Relaxed point defects in Ca3SnTe4 (Pm-3m)

Each is one defect in a periodic cell, named by the atoms that it adds and removes. Nearby atoms may have rearranged, and its site needn't be the most stable one. Unless it was free, the lattice is the bulk crystal's, which may come from another functional.

One Te vacancy (Ca18Sn6Te23, charge +2), relaxed in r2SCAN+rVV10:
47
Lattice="-6.3458 -6.3458 6.3458 -6.3458 6.3458 6.3458 -6.3458 0 -12.6915" pbc="T T T"
Te -9.517 -3.179 -9.497
Ca -9.51 0.041 -9.493
Te -6.335 0.031 -9.518
Te -12.651 -3.12 -6.367
Ca -9.512 -3.02 -6.364
Ca -9.524 3.082 -6.362
Te -12.673 3.263 -6.361
Sn -6.326 -0.225 -6.274
Te -9.512 0.023 -6.345
Te -3.161 0.011 -6.266
Te -9.521 -3.185 -3.229
Ca -12.69 -3.132 -3.196
Ca -6.337 -3.139 -3.19
Te -12.698 0.031 -3.176
Ca -9.522 0.039 -3.2
Te -6.35 0.023 -3.153
Ca -12.692 3.214 -3.188
Te -9.52 3.262 -3.234
Te -15.859 -3.088 -3.144
Ca -3.155 0.037 -3.141
Ca -9.527 -3.172 -0.011
Te -12.717 -3.085 -0.025
Te -6.349 -3.137 -0.019
Sn -6.354 -0.28 0.044
Sn -12.492 -0.219 0.023
Te -9.524 0.013 -0.037
Te -3.183 0.014 0.039
Te -12.719 3.232 -0.02
Ca -9.519 3.217 -0.008
Te -6.343 3.22 -0.02
Te -12.734 0.024 3.149
Ca -9.529 0.038 3.141
Ca -6.352 3.205 3.146
Ca -12.683 -3.141 3.164
Te -9.518 -3.138 3.153
Ca -6.353 -3.143 3.152
Te -6.335 0.019 3.161
Te -9.517 3.207 3.161
Ca -15.879 0.04 3.38
Ca -9.515 -3.128 6.322
Sn -6.358 -0.227 6.349
Te -9.519 0.011 6.266
Ca -9.516 3.175 6.323
Sn -12.687 -0.246 6.382
Sn -6.557 6.125 6.393
Ca -9.495 0.041 9.308
Te -12.635 0.021 9.546

One Te vacancy (Ca18Sn6Te23, charge -2), loosely relaxed in r2SCAN+rVV10:
47
Lattice="-6.3458 -6.3458 6.3458 -6.3458 6.3458 6.3458 -6.3458 0 -12.6915" pbc="T T T"
Ca -9.454 -0.009 -9.563
Te -6.289 -0.016 -9.496
Te -9.469 0.036 -6.351
Sn -6.28 0.015 -6.408
Ca -9.48 3.204 -6.362
Te -12.64 -3.341 -6.346
Ca -9.464 -3.094 -6.337
Sn -12.663 0.125 -6.273
Te -12.69 3.104 -6.334
Te -9.509 -3.156 -3.152
Ca -15.777 -0.012 -3.214
Te -12.667 -0.017 -3.234
Te -9.511 3.182 -3.182
Ca -6.337 3.157 -3.197
Ca -12.672 -3.195 -3.125
Ca -9.507 0.005 -3.131
Te -6.327 -0.014 -3.147
Ca -3.159 -0.017 -3.102
Ca -12.685 3.15 -3.144
Sn -17.751 0.305 -0.292
Te -6.342 -3.252 -0.032
Te -12.675 -3.198 0.014
Ca -9.545 -3.15 0.002
Te -9.502 -0.009 -0.003
Te -3.135 -0.016 0.005
Sn -15.099 0.054 0.012
Sn -6.335 0.161 -0.002
Te -12.722 3.05 -0.001
Ca -9.563 3.106 -0.011
Te -6.35 3.107 -0.003
Ca -6.32 -3.175 3.149
Ca -9.484 -0.015 3.116
Te -6.302 -0.018 3.137
Ca -12.685 3.141 3.129
Te -3.158 3.152 3.146
Te -9.491 -3.192 3.175
Ca -15.821 0.022 3.195
Ca -6.328 3.126 3.174
Te -9.498 3.161 3.164
Te -12.622 -0.015 3.311
Ca -9.505 -3.255 6.339
Te -9.476 -0.026 6.318
Sn -12.632 0.177 6.255
Ca -9.499 3.195 6.334
Te -15.794 -0.021 6.389
Te -9.507 3.184 9.485
Te -12.635 -0.014 9.702

One Te vacancy (Ca18Sn6Te23, charge -1, atomic moments summing to 0.5 μB), relaxed in r2SCAN+rVV10:
47
Lattice="-6.3458 -6.3458 6.3458 -6.3458 6.3458 6.3458 -6.3458 0 -12.6915" pbc="T T T"
Ca -9.452 0.034 -9.571
Te -6.273 -0.025 -9.497
Ca -9.524 -2.961 -6.4
Sn -6.277 0.086 -6.398
Te -12.638 -3.365 -6.346
Te -9.471 0.101 -6.348
Sn -12.661 0.208 -6.303
Te -12.693 3.142 -6.333
Ca -9.469 3.226 -6.319
Te -9.521 -3.214 -3.208
Te -12.69 -0.032 -3.229
Ca -12.707 3.135 -3.153
Ca -6.332 3.126 -3.162
Te -9.526 3.162 -3.17
Ca -12.674 -3.207 -3.127
Te -15.85 -3.12 -3.145
Ca -9.509 -0.029 -3.125
Te -6.33 -0.041 -3.143
Ca -3.146 -0.024 -3.088
Sn -17.737 0.373 -0.239
Sn -14.863 0.215 -0.071
Te -12.648 -3.272 0.026
Te -6.344 -3.263 -0.04
Ca -9.519 -3.185 -0.007
Te -9.485 -0.056 -0.014
Te -3.119 0.004 0.013
Sn -6.316 0.164 0.003
Te -12.849 2.74 -0.002
Ca -9.597 3.05 0.001
Te -6.378 3.099 0.011
Te -9.455 6.289 0.065
Ca -6.335 -3.168 3.139
Te -3.177 -3.114 3.115
Ca -9.494 -0.027 3.099
Ca -12.7 3.116 3.134
Te -9.494 -3.203 3.178
Te -6.3 -0.008 3.152
Ca -6.339 3.133 3.18
Te -9.515 3.153 3.155
Ca -15.811 -0.036 3.259
Te -12.647 -0.042 3.33
Ca -9.533 -3.244 6.348
Te -9.457 -0.015 6.286
Sn -12.628 0.17 6.281
Ca -9.512 3.217 6.315
Ca -9.435 0.064 9.383
Te -12.575 -0.009 9.725

One Te vacancy (Ca18Sn6Te23, charge -3, atomic moments summing to 0.6 μB), loosely relaxed in r2SCAN+rVV10:
47
Lattice="-6.3458 -6.3458 6.3458 -6.3458 6.3458 6.3458 -6.3458 0 -12.6915" pbc="T T T"
Ca -9.451 -0.01 -9.563
Te -6.279 -0.008 -9.512
Te -9.457 0.004 -6.356
Sn -6.269 0.01 -6.403
Te -12.668 -3.213 -6.34
Ca -9.473 -3.189 -6.345
Sn -12.642 0.082 -6.261
Te -12.69 3.112 -6.334
Ca -9.481 3.201 -6.347
Te -9.497 -3.16 -3.155
Te -12.655 -0.007 -3.25
Te -6.306 -0.01 -3.177
Te -9.497 3.152 -3.16
Ca -12.669 -3.168 -3.14
Ca -15.811 -0.01 -3.131
Ca -9.497 -0.007 -3.142
Ca -3.127 -0.015 -3.128
Ca -12.674 3.145 -3.141
Sn -18.014 0.163 -0.081
Te -12.67 -3.151 -0.004
Te -6.337 -3.24 -0.02
Ca -9.55 -3.146 -0.007
Sn -15.308 0.006 0.011
Te -9.447 -0.007 -0.004
Te -3.099 -0.012 -0.003
Sn -6.295 0.162 -0.01
Ca -9.547 3.115 -0.009
Te -6.334 3.108 -0.009
Te -12.672 3.159 -0.009
Ca -12.677 -3.169 3.124
Ca -15.796 -0.003 3.145
Ca -9.481 -0.014 3.122
Te -6.29 -0.014 3.109
Ca -12.68 3.135 3.116
Te -3.155 3.144 3.148
Te -9.491 -3.188 3.171
Ca -6.318 -3.194 3.182
Te -9.493 3.16 3.17
Ca -6.319 3.152 3.183
Te -12.613 -0.009 3.26
Ca -9.483 -3.237 6.345
Te -9.463 -0.015 6.337
Sn -12.608 0.176 6.275
Ca -9.486 3.193 6.343
Te -15.777 -0.008 6.364
Te -9.504 3.184 9.491
Te -12.651 -0.011 9.598

One Ca vacancy (Ca17Sn6Te24, charge -2), relaxed in r2SCAN+rVV10:
47
Lattice="-6.3458 -6.3458 6.3458 -6.3458 6.3458 6.3458 -6.3458 0 -12.6915" pbc="T T T"
Te -6.344 -0.025 -9.554
Ca -9.484 0.029 -9.521
Sn -6.349 -0.134 -6.496
Te -9.517 0.002 -6.351
Ca -9.481 3.171 -6.386
Sn -12.684 -6.05 -6.307
Ca -9.554 -3.173 -6.313
Te -12.688 3.079 -6.329
Sn -12.683 0.157 -6.225
Te -9.502 -3.178 -3.18
Ca -6.379 -3.16 -3.205
Ca -15.829 -0.06 -3.172
Ca -9.544 -0.05 -3.181
Te -12.688 0.007 -3.166
Te -6.341 0.012 -3.179
Ca -3.18 -0.003 -3.183
Ca -12.69 3.165 -3.175
Te -9.509 3.171 -3.173
Ca -6.349 3.178 -3.138
Ca -9.572 -3.176 -0.054
Sn -12.699 -0.277 -0.077
Te -6.349 -3.246 -0.03
Te -15.864 -0.002 -0.005
Te -9.513 -0.004 -0.001
Te -3.17 -0.01 -0.012
Sn -6.34 0.191 0
Te -6.345 3.099 0.03
Ca -9.532 3.169 -0.017
Te -12.693 3.28 -0.022
Te -12.697 -3.12 0.112
Ca -6.344 -3.212 3.142
Te -9.519 -3.186 3.17
Ca -15.898 0.041 3.16
Te -12.685 0.004 3.17
Ca -9.511 -0.024 3.166
Te -6.345 -0.033 3.171
Ca -6.311 3.129 3.199
Te -9.519 3.161 3.17
Te -3.186 3.158 3.175
Te -6.34 -3.217 6.239
Te -15.851 -0.005 6.336
Te -9.518 -0.007 6.339
Sn -12.682 0.196 6.328
Ca -9.466 -3.193 6.393
Ca -9.506 3.15 6.356
Te -12.698 -0.024 9.507
Te -9.526 3.158 9.511

One Sn vacancy (Ca18Sn5Te24, charge -2), relaxed in r2SCAN+rVV10:
47
Lattice="-6.3458 -6.3458 6.3458 -6.3458 6.3458 6.3458 -6.3458 0 -12.6915" pbc="T T T"
Te -6.345 0.002 -9.454
Sn -6.34 0 -6.455
Ca -9.562 -3.199 -6.352
Ca -9.562 3.203 -6.352
Te -9.499 0.003 -6.343
Ca -12.696 -3.186 -3.214
Te -9.516 -3.171 -3.172
Ca -6.348 -3.17 -3.177
Te -12.699 0.003 -3.19
Ca -9.522 0.002 -3.154
Ca -12.697 3.192 -3.213
Te -9.516 3.176 -3.173
Te -6.346 0.002 -3.115
Ca -3.155 0.002 -3.135
Te -9.52 -6.343 -0.003
Te -12.703 -3.173 -0.012
Te -6.337 -3.173 0.004
Ca -9.52 -3.149 -0.003
Te -15.844 0.002 -0.02
Sn -12.791 -0.008 0.013
Te -9.519 0.002 -0.003
Sn -6.245 0.007 -0.019
Te -3.193 0.001 0.011
Te -12.704 3.179 -0.013
Ca -9.523 3.155 -0.004
Te -6.339 3.179 0.004
Ca -15.883 0.003 3.128
Te -12.694 0.002 3.107
Ca -9.517 0.002 3.147
Ca -12.694 -3.17 3.169
Te -9.525 -3.171 3.167
Ca -6.344 -3.186 3.207
Te -3.174 -3.171 3.171
Te -6.339 0.002 3.183
Ca -3.154 0.001 3.154
Te -9.525 3.175 3.166
Ca -6.345 3.191 3.208
Ca -9.477 -3.199 6.347
Te -6.346 -3.213 6.343
Te -9.539 0.001 6.336
Sn -6.346 0.002 6.344
Ca -9.479 3.203 6.347
Te -6.346 3.217 6.344
Sn -12.698 -0.002 6.449
Te -12.693 0.004 9.448
Te -9.521 -3.171 9.516
Ca -9.538 0.003 9.531

One interstitial Te atom (Ca18Sn6Te25, charge -2), loosely relaxed in r2SCAN+rVV10:
49
Lattice="-6.3458 -6.3458 6.3458 -6.3458 6.3458 6.3458 -6.3458 0 -12.6915" pbc="T T T"
Te -9.512 -3.137 -9.451
Ca -9.481 0.033 -9.396
Te -6.439 -0.13 -8.815
Ca -9.691 -3.367 -6.299
Te -9.552 -0.053 -6.253
Te -3.189 0.006 -6.35
Ca -9.425 3.13 -6.318
Te -12.594 3.158 -6.091
Sn -6.423 -0.393 -6.027
Te -11.913 -5.454 -5.386
Ca -12.69 -3.278 -3.27
Te -15.86 -3.144 -3.163
Ca -15.76 0.038 -3.235
Te -12.617 0.003 -3.206
Ca -3.092 0.096 -3.168
Te -9.472 -3.161 -3.116
Ca -6.314 -3.145 -3.072
Ca -9.485 0.012 -3.145
Te -9.48 3.189 -3.123
Ca -12.677 3.175 -2.973
Te -6.294 0.061 -2.873
Te -15.304 -0.181 -0.193
Sn -12.492 -0.395 -0.094
Te -12.605 -3.283 -0.021
Ca -9.463 -3.167 0.018
Te -9.328 0.04 0.018
Ca -9.512 3.22 0.048
Te -6.345 3.354 0.032
Te -6.28 -2.986 0.07
Sn -6.348 -0.07 0.087
Te -3.263 0.109 0.08
Te -12.712 3.062 0.161
Ca -16.023 -0.017 2.987
Te -12.663 0.01 2.978
Ca -12.672 -3.13 3.181
Te -9.502 -3.093 3.184
Ca -6.321 -3.002 3.211
Ca -9.472 0.091 3.164
Te -6.314 0.187 3.23
Te -9.464 3.277 3.245
Ca -6.303 3.365 3.259
Sn -6.867 5.749 5.545
Sn -12.759 -0.079 6.074
Te -6.455 -2.606 6.271
Te -9.566 0.131 6.285
Sn -6.409 0.176 6.297
Ca -9.524 -3.034 6.362
Ca -9.457 3.259 6.436
Te -12.582 0.233 9.012

One interstitial Ca atom (Ca19Sn6Te24, charge +2), relaxed in r2SCAN+rVV10:
49
Lattice="-6.3458 -6.3458 6.3458 -6.3458 6.3458 6.3458 -6.3458 0 -12.6915" pbc="T T T"
Ca -9.508 0.046 -9.483
Te -6.382 -0.014 -9.167
Ca -9.294 -2.96 -6.507
Te -9.496 0.087 -6.308
Ca -9.547 3.211 -6.316
Sn -6.287 0.239 -6.163
Ca -11.431 -5.084 -5.052
Te -9.622 -3.269 -3.255
Ca -3.226 -0.001 -3.158
Te -12.675 0.096 -3.156
Te -9.519 3.135 -3.158
Ca -12.682 3.219 -3.171
Ca -9.52 -0.023 -3.149
Ca -6.328 3.145 -3.12
Te -6.38 -0.033 -3.039
Ca -12.868 -2.953 -2.92
Sn -12.517 0.252 -0.051
Ca -9.562 -3.179 0.024
Te -6.422 -3.138 -0.024
Sn -6.371 -0.242 -0.003
Te -15.544 -0.011 -0.049
Te -9.4 -0.013 0.01
Te -3.186 -0.011 0.001
Te -12.588 3.152 -0.014
Ca -9.465 3.172 0.022
Te -6.323 3.216 -0.007
Te -9.487 -6.337 0.081
Te -12.726 -3.197 0.122
Ca -6.363 -3.138 3.14
Te -3.182 -3.137 3.118
Ca -6.387 3.142 3.124
Te -9.512 -3.181 3.194
Te -12.593 -0.014 3.177
Ca -9.451 -0.006 3.193
Te -6.303 0.001 3.208
Ca -12.705 3.158 3.165
Te -9.539 3.173 3.174
Te -3.237 3.213 3.19
Ca -15.638 -0.161 3.397
Sn -6.692 5.904 5.857
Sn -12.625 -0.233 6.205
Te -6.364 -2.883 6.328
Sn -6.306 -0.005 6.283
Ca -9.613 3.154 6.316
Te -6.424 3.186 6.305
Ca -9.531 -3.132 6.351
Te -9.5 0.008 6.355
Te -12.728 -0.02 9.41
Ca -9.511 0.046 9.507

One interstitial Ca atom (Ca19Sn6Te24, charge +1, atomic moments summing to 0.5 μB), relaxed in r2SCAN+rVV10:
49
Lattice="-6.3458 -6.3458 6.3458 -6.3458 6.3458 6.3458 -6.3458 0 -12.6915" pbc="T T T"
Te -9.453 -3.109 -9.447
Ca -9.477 0.049 -9.408
Te -6.302 0.05 -9.191
Ca -9.399 -3.097 -6.284
Sn -12.633 0.041 -6.269
Te -9.45 0.054 -6.274
Ca -9.403 3.215 -6.278
Te -12.612 -3.066 -6.245
Sn -6.31 0.266 -6.138
Te -12.542 3.087 -6.126
Ca -12.221 -5.959 -5.718
Ca -3.286 0.083 -3.277
Ca -15.8 0.057 -3.166
Te -15.816 -3.118 -3.108
Te -9.484 -3.146 -3.12
Ca -6.322 -3.137 -3.087
Ca -9.513 0.046 -3.126
Te -12.659 0.072 -3.146
Te -9.461 3.221 -3.118
Ca -12.647 -3.074 -3.032
Te -6.372 0.04 -3.029
Ca -12.63 3.224 -3.011
Te -9.475 -6.308 -0.004
Te -15.682 0.044 -0.002
Te -9.493 0.036 0.022
Sn -12.572 0.262 0.03
Ca -9.444 3.211 0.032
Te -6.263 3.281 0.006
Te -12.618 -3.169 0.092
Ca -9.465 -3.131 0.054
Te -6.319 -3.051 0.088
Sn -6.43 -0.154 0.056
Te -3.361 0.126 0.119
Te -12.602 3.179 0.104
Te -12.612 0.036 3.055
Ca -6.257 3.117 3.096
Ca -12.643 -3.13 3.224
Te -9.463 -3.142 3.232
Ca -15.751 0.028 3.233
Ca -9.455 0.015 3.189
Te -6.299 0.029 3.242
Te -9.52 3.162 3.181
Ca -6.286 -3.087 3.255
Sn -7.463 5.267 5.046
Sn -12.671 -0.162 6.14
Te -9.472 0.035 6.349
Ca -9.441 -3.084 6.4
Ca -9.552 3.146 6.443
Te -12.582 0.185 9.101

One interstitial Sn atom (Ca18Sn7Te24, charge +4), loosely relaxed in r2SCAN+rVV10:
49
Lattice="-6.3458 -6.3458 6.3458 -6.3458 6.3458 6.3458 -6.3458 0 -12.6915" pbc="T T T"
Ca -9.491 -0.007 -9.479
Te -6.249 0.078 -9.319
Ca -9.348 -3.027 -6.296
Te -9.495 0.091 -6.35
Te -12.695 3.103 -6.317
Ca -9.446 3.191 -6.283
Te -12.561 -3.058 -6.209
Sn -6.35 0.366 -6.123
Sn -11.823 -5.64 -5.579
Ca -3.283 -0.008 -3.251
Ca -15.833 -0.009 -3.163
Ca -9.507 0.017 -3.2
Te -6.392 0.007 -3.157
Te -12.67 0.087 -3.225
Te -15.803 -3.18 -3.117
Te -9.483 -3.17 -3.136
Te -15.819 3.166 -3.112
Ca -12.641 3.223 -3.105
Te -9.487 3.194 -3.126
Ca -12.641 -3.056 -2.989
Sn -12.487 0.385 -0.258
Te -9.519 -6.318 0.017
Te -6.345 -3.201 0.023
Te -3.534 -0.1 -0.014
Te -9.521 0.012 0.028
Te -6.272 3.15 0.043
Te -12.564 3.201 0.043
Ca -9.488 -3.191 0.06
Te -15.487 0.067 0.07
Sn -6.545 0.329 0.101
Ca -9.426 3.228 0.055
Te -12.655 -3.115 0.155
Ca -6.3 -3.221 3.2
Te -6.321 -0.053 3.171
Te -12.602 0.016 3.231
Ca -9.487 -0.03 3.248
Ca -6.273 3.066 3.154
Ca -12.637 3.172 3.225
Te -9.438 3.162 3.244
Ca -12.641 -3.164 3.256
Te -9.444 -3.213 3.255
Ca -15.702 0 3.292
Sn -7.211 5.652 5.554
Sn -12.764 0.276 6.153
Sn -6.391 0.076 6.251
Ca -9.455 -3.204 6.405
Te -9.51 -0.068 6.393
Ca -9.593 3.032 6.414
Te -12.721 -0.105 9.308

One interstitial Sn atom (Ca18Sn7Te24, charge +2), loosely relaxed in r2SCAN+rVV10:
49
Lattice="-6.3458 -6.3458 6.3458 -6.3458 6.3458 6.3458 -6.3458 0 -12.6915" pbc="T T T"
Te -9.512 -3.161 -9.508
Ca -9.496 0.016 -9.441
Te -6.32 -0.071 -9.121
Ca -9.411 -3.082 -6.351
Te -12.643 -2.775 -6.321
Te -9.51 0.043 -6.298
Ca -9.496 3.15 -6.328
Sn -6.316 0.231 -6.108
Sn -11.715 -5.341 -5.287
Te -15.859 -3.159 -3.162
Te -9.511 -3.196 -3.16
Ca -6.325 -3.16 -3.154
Ca -15.811 0.017 -3.178
Ca -3.224 0.033 -3.187
Te -9.511 3.175 -3.166
Ca -12.701 -3.09 -3.068
Te -12.661 0.037 -3.131
Ca -9.515 -0.001 -3.142
Ca -12.675 3.148 -3.14
Te -6.361 0.002 -3.029
Ca -9.536 -3.166 0.036
Te -6.391 -3.104 0.024
Sn -6.396 -0.214 -0.001
Te -15.566 -0.05 -0.002
Te -9.42 0.016 0.04
Te -3.205 0.03 0.019
Sn -12.527 0.254 -0.014
Te -12.629 3.135 0.006
Ca -9.478 3.201 0.019
Te -6.314 3.246 -0.034
Te -9.504 -6.327 0.056
Te -12.697 -3.221 0.054
Ca -6.336 3.154 3.085
Ca -12.671 -3.163 3.187
Te -9.493 -3.152 3.212
Ca -6.335 -3.092 3.178
Te -12.617 0.014 3.171
Ca -9.459 0.029 3.211
Te -6.302 0.03 3.195
Te -9.501 3.213 3.198
Ca -15.734 -0.039 3.313
Sn -6.826 5.794 5.707
Sn -12.677 -0.215 6.168
Sn -6.364 0.079 6.293
Te -6.41 3.118 6.277
Ca -9.504 -3.091 6.362
Te -9.538 0.039 6.371
Ca -9.603 3.164 6.36
Te -12.71 0.021 9.332

One interstitial Sn atom (Ca18Sn7Te24, charge +3, atomic moments summing to 0.6 μB), loosely relaxed in r2SCAN+rVV10:
49
Lattice="-6.3458 -6.3458 6.3458 -6.3458 6.3458 6.3458 -6.3458 0 -12.6915" pbc="T T T"
Ca -9.503 -0.004 -9.457
Te -6.269 0.036 -9.241
Ca -9.355 -3.06 -6.301
Te -9.485 0.059 -6.322
Ca -9.463 3.165 -6.292
Te -12.557 -2.956 -6.213
Sn -6.335 0.331 -6.118
Sn -11.889 -5.575 -5.519
Ca -15.824 -0.003 -3.182
Ca -9.53 0.007 -3.17
Ca -3.262 0.005 -3.236
Te -12.677 0.057 -3.156
Te -15.809 -3.175 -3.121
Te -9.484 -3.183 -3.136
Te -6.386 0.014 -3.111
Te -15.821 3.171 -3.121
Ca -12.645 3.175 -3.116
Te -9.486 3.187 -3.135
Ca -12.648 -3.068 -2.999
Sn -12.526 0.349 -0.077
Te -9.514 -6.318 0.019
Te -6.346 -3.199 0.021
Te -15.595 0.032 0.043
Te -9.506 0.016 0.025
Te -3.412 -0.044 0.012
Sn -6.49 0.289 0.012
Te -6.28 3.147 0.036
Te -12.575 3.197 0.031
Ca -9.435 3.211 0.047
Ca -9.49 -3.179 0.055
Te -12.658 -3.148 0.131
Te -12.606 0.032 3.143
Ca -6.288 3.079 3.138
Ca -12.643 -3.155 3.248
Te -9.452 -3.196 3.245
Ca -6.299 -3.183 3.195
Ca -9.465 -0.008 3.221
Te -6.312 -0.036 3.18
Ca -12.644 3.184 3.21
Te -9.459 3.186 3.23
Ca -15.723 -0.009 3.281
Sn -7.11 5.627 5.545
Sn -12.735 0.275 6.125
Sn -6.367 0.044 6.293
Te -6.374 3.016 6.339
Ca -9.462 -3.168 6.4
Te -9.52 -0.036 6.372
Ca -9.585 3.072 6.4
Te -12.71 -0.053 9.262

One interstitial Sn atom (Ca18Sn7Te24, charge +1, atomic moments summing to 0.5 μB), loosely relaxed in r2SCAN+rVV10:
49
Lattice="-6.3458 -6.3458 6.3458 -6.3458 6.3458 6.3458 -6.3458 0 -12.6915" pbc="T T T"
Te -9.495 -3.149 -9.485
Ca -9.51 0.023 -9.436
Te -6.345 -0.08 -9.114
Ca -9.458 -3.144 -6.312
Te -12.685 -2.896 -6.345
Sn -12.652 0.03 -6.319
Te -9.479 0.005 -6.287
Te -12.674 2.981 -6.291
Ca -9.477 3.135 -6.313
Sn -6.291 0.223 -6.1
Sn -11.869 -5.501 -5.418
Ca -15.809 0.024 -3.194
Ca -3.172 0.05 -3.181
Te -9.488 -3.158 -3.136
Te -15.841 -3.148 -3.144
Ca -12.664 -3.149 -3.102
Ca -6.318 -3.137 -3.138
Te -12.656 0.001 -3.148
Ca -9.506 0.023 -3.141
Ca -12.669 3.129 -3.105
Te -9.497 3.201 -3.144
Te -6.335 0.03 -3.027
Te -9.486 -6.309 0.027
Te -12.67 -3.227 0.046
Ca -9.504 -3.146 0.04
Te -6.344 -3.057 0.033
Sn -6.402 -0.163 0.031
Te -15.583 -0.061 -0.028
Te -9.458 0.038 0.033
Sn -12.532 0.224 0.02
Te -12.65 3.118 0.037
Ca -9.489 3.223 0.031
Te -6.328 3.286 0.014
Te -3.323 0.089 0.071
Te -12.628 0.035 3.089
Ca -12.669 -3.141 3.203
Te -9.495 -3.135 3.212
Ca -6.32 -3.069 3.171
Ca -15.794 0.016 3.24
Ca -9.459 0.046 3.203
Te -6.314 0.06 3.206
Te -9.491 3.229 3.212
Ca -6.325 3.217 3.167
Sn -6.992 5.631 5.541
Sn -12.659 -0.166 6.154
Te -9.499 0.049 6.349
Ca -9.523 -3.085 6.376
Ca -9.539 3.194 6.383
Te -12.64 0.128 9.179

Te in place of one Ca atom (Ca17Sn6Te25, charge +2), relaxed in r2SCAN+rVV10:
48
Lattice="-6.3458 -6.3458 6.3458 -6.3458 6.3458 6.3458 -6.3458 0 -12.6915" pbc="T T T"
Te -6.353 0.038 -9.551
Ca -9.506 -3.187 -6.371
Te -9.522 -0.012 -6.354
Sn -6.333 0.131 -6.348
Te -12.697 3.214 -6.287
Ca -9.545 3.161 -6.315
Te -12.683 -3.117 -6.183
Te -15.741 -3.189 -3.172
Te -12.696 -3.167 -3.181
Te -9.657 -3.19 -3.172
Te -12.691 -0.062 -3.155
Ca -9.492 0.008 -3.181
Te -6.349 -0.012 -3.197
Ca -3.173 -0.026 -3.181
Ca -12.698 3.172 -3.164
Te -9.52 3.154 -3.168
Ca -6.346 3.158 -3.105
Te -12.715 -3.25 -0.153
Te -6.363 -3.261 -0.039
Ca -9.509 -3.203 0.025
Te -15.863 -0.013 -0.006
Te -9.516 -0.021 -0.011
Te -3.169 -0.011 -0.007
Sn -12.674 0.172 0.031
Sn -6.34 0.187 -0.036
Te -12.698 3.112 -0.035
Ca -9.509 3.143 0.008
Te -9.521 6.331 -0.013
Te -6.339 3.082 0.055
Ca -6.358 -3.203 3.112
Te -9.525 -3.195 3.174
Ca -15.849 -0.045 3.164
Te -12.702 -0.006 3.155
Ca -9.521 -0.024 3.169
Te -6.345 -0.029 3.19
Ca -3.201 -0.046 3.164
Te -9.524 3.15 3.177
Ca -6.404 3.143 3.208
Ca -12.64 3.154 3.153
Ca -9.54 -3.192 6.324
Sn -6.351 -0.108 6.294
Te -9.52 -0.018 6.345
Sn -12.69 0.189 6.317
Ca -9.539 3.156 6.347
Sn -6.349 6.186 6.281
Te -12.689 -0.035 9.508
Ca -9.548 0.009 9.516
Te -9.529 3.155 9.523

Te in place of one Ca atom (Ca17Sn6Te25, charge -2), loosely relaxed in r2SCAN+rVV10:
48
Lattice="-6.3458 -6.3458 6.3458 -6.3458 6.3458 6.3458 -6.3458 0 -12.6915" pbc="T T T"
Ca -9.493 -0.006 -9.511
Te -6.341 0.17 -9.461
Ca -9.53 -3.22 -6.358
Ca -9.499 3.131 -6.419
Te -9.511 -0.036 -6.344
Sn -6.362 0.235 -6.251
Sn -12.708 6.157 -6.167
Te -12.641 -1.798 -3.861
Ca -12.678 3.464 -3.26
Te -9.281 -3.293 -3.214
Ca -9.719 -0.175 -3.188
Te -6.381 0.019 -3.174
Te -9.488 3.137 -3.228
Ca -15.722 -0.137 -3.128
Ca -3.172 -0.013 -3.141
Te -12.724 0.556 -2.461
Te -6.316 -3.133 -0.177
Te -12.683 -3.157 -0.065
Ca -9.536 -3.225 -0.107
Te -12.674 3.122 -0.105
Ca -9.52 3.121 -0.08
Sn -6.383 -0.212 0.044
Te -3.202 -0.045 0.01
Te -6.333 3.163 -0.049
Te -15.894 -0.057 0.08
Te -9.532 -0.059 0.052
Te -9.519 6.294 0.059
Sn -12.707 -0.025 0.444
Ca -6.327 -3.224 2.897
Ca -12.612 3.201 3.045
Ca -12.684 -3.17 3.108
Te -9.517 -3.206 3.11
Te -6.358 -0.063 3.07
Te -9.496 3.135 3.121
Ca -9.504 -0.054 3.214
Ca -15.889 -0.014 3.236
Ca -6.381 3.134 3.151
Te -3.352 3.078 3.162
Te -12.663 -0.004 3.503
Te -6.324 -3.298 5.91
Sn -6.352 -0.414 6.325
Ca -9.493 3.142 6.316
Te -6.35 3.189 6.337
Ca -9.453 -3.215 6.365
Te -9.52 -0.049 6.391
Sn -12.668 -0.296 6.568
Te -9.514 3.148 9.455
Te -12.66 -0.041 9.642

Te in place of one Ca atom (Ca17Sn6Te25, charge -4), loosely relaxed in r2SCAN+rVV10:
48
Lattice="-6.3458 -6.3458 6.3458 -6.3458 6.3458 6.3458 -6.3458 0 -12.6915" pbc="T T T"
Te -6.342 0.51 -9.522
Ca -9.508 -3.265 -6.361
Sn -6.379 -0.023 -6.358
Te -9.538 -0.095 -6.303
Ca -9.521 3.083 -6.334
Te -12.696 3.236 -6.31
Sn -12.652 6.316 -6.327
Sn -12.685 -0.495 -5.606
Te -9.245 -3.288 -3.205
Te -12.675 -2.129 -3.186
Ca -15.571 -0.174 -3.171
Ca -9.815 -0.178 -3.186
Te -6.365 -0.038 -3.174
Ca -3.166 -0.03 -3.176
Te -12.702 1.176 -3.192
Te -9.479 3.237 -3.15
Ca -12.683 3.968 -3.165
Ca -6.346 3.154 -3.021
Sn -12.69 -0.491 -0.773
Ca -9.6 -3.258 -0.066
Te -6.334 -3.178 -0.094
Te -15.842 -0.093 -0.05
Te -9.528 -0.09 -0.05
Sn -6.385 -0.254 0.01
Te -3.19 -0.063 -0.013
Ca -9.558 3.117 -0.034
Te -12.673 3.231 -0.041
Te -9.493 6.28 0.006
Te -6.347 3.172 0.09
Te -12.715 -3.356 0.329
Ca -6.338 -3.19 3.015
Te -3.203 -3.102 3.148
Te -6.409 -0.041 3.11
Ca -12.597 3.148 3.079
Te -9.515 -3.226 3.168
Ca -9.514 -0.073 3.166
Ca -15.801 0.023 3.152
Te -12.617 -0.045 3.232
Ca -3.226 0.026 3.186
Te -9.511 3.118 3.173
Te -3.427 3.062 3.201
Ca -6.422 3.15 3.263
Te -6.318 -3.355 6.006
Sn -12.642 -0.258 6.332
Ca -9.43 -3.256 6.406
Te -9.5 -0.088 6.382
Ca -9.467 3.119 6.379
Te -12.658 -0.036 9.516
